Relaxed point defects in Bi4Te3Se3 (R3m)

Each is one defect in a periodic cell, named by the atoms that it adds and removes. Nearby atoms may have rearranged, and its site needn't be the most stable one. Unless it was free, the lattice is the bulk crystal's, which may come from another functional.

One Bi vacancy (Bi27Se21Te21), relaxed in r2SCAN+rVV10:
69
Lattice="8.5274 7.3849 0 -10.6592 3.6925 0 -14.9229 1.2308 20.3108" pbc="T T T"
Bi 0.055 7.338 0.034
Bi -6.369 3.599 0.111
Bi -2.095 3.626 0.082
Bi 2.085 3.597 0.147
Bi -4.266 7.317 0.072
Bi 4.293 7.292 0.109
Te -2.131 10.851 0.481
Te -2.053 1.117 1.901
Te -8.591 4.796 1.912
Te -4.235 4.882 1.862
Te -0.01 4.906 1.869
Te -6.383 8.529 1.871
Te 2.142 8.557 1.878
Se -8.561 2.407 4.743
Se -4.25 2.412 4.724
Se -6.424 6.105 4.729
Se -2.133 6.15 4.736
Se 2.128 6.116 4.75
Se -4.244 9.792 4.74
Se -10.665 6.122 4.757
Bi -10.667 3.648 6.246
Bi -6.41 3.654 6.22
Bi -2.137 3.659 6.235
Bi -8.533 7.35 6.247
Bi -4.259 7.348 6.232
Bi -0.009 7.348 6.243
Bi -6.395 11.038 6.227
Se -6.385 1.196 8.091
Se -12.8 4.909 8.092
Se -8.517 4.882 8.091
Se -4.282 4.876 8.085
Se -10.671 8.576 8.1
Se -6.401 8.584 8.097
Se -2.149 8.575 8.09
Bi -8.528 2.43 9.976
Bi -14.928 6.121 9.972
Bi -10.667 6.126 9.981
Bi -6.399 6.123 9.971
Bi -2.141 6.117 9.978
Bi -8.528 9.814 9.968
Bi -4.273 9.814 9.978
Te -14.931 3.662 11.747
Te -10.661 3.659 11.743
Te -6.405 3.662 11.75
Te -8.525 7.355 11.745
Te -4.27 7.36 11.745
Te -10.669 11.042 11.739
Te -12.796 7.353 11.754
Te -10.664 1.236 14.9
Te -17.075 4.875 14.885
Te -12.783 4.896 14.877
Te -8.524 4.93 14.937
Te -14.946 8.637 14.885
Te -10.645 8.616 14.917
Te -6.376 8.618 14.957
Bi -12.804 2.463 16.688
Bi -19.164 6.115 16.682
Bi -14.942 6.06 16.654
Bi -10.606 6.175 16.665
Bi -17.008 9.824 16.725
Bi -8.52 9.82 16.737
Bi -12.848 9.868 16.663
Se -14.909 3.76 18.471
Se -17.044 7.326 18.52
Se -8.57 7.358 18.531
Se -14.902 11.063 18.542
Se -19.202 3.668 18.563
Se -21.164 7.446 18.671
Se -12.934 7.431 18.679
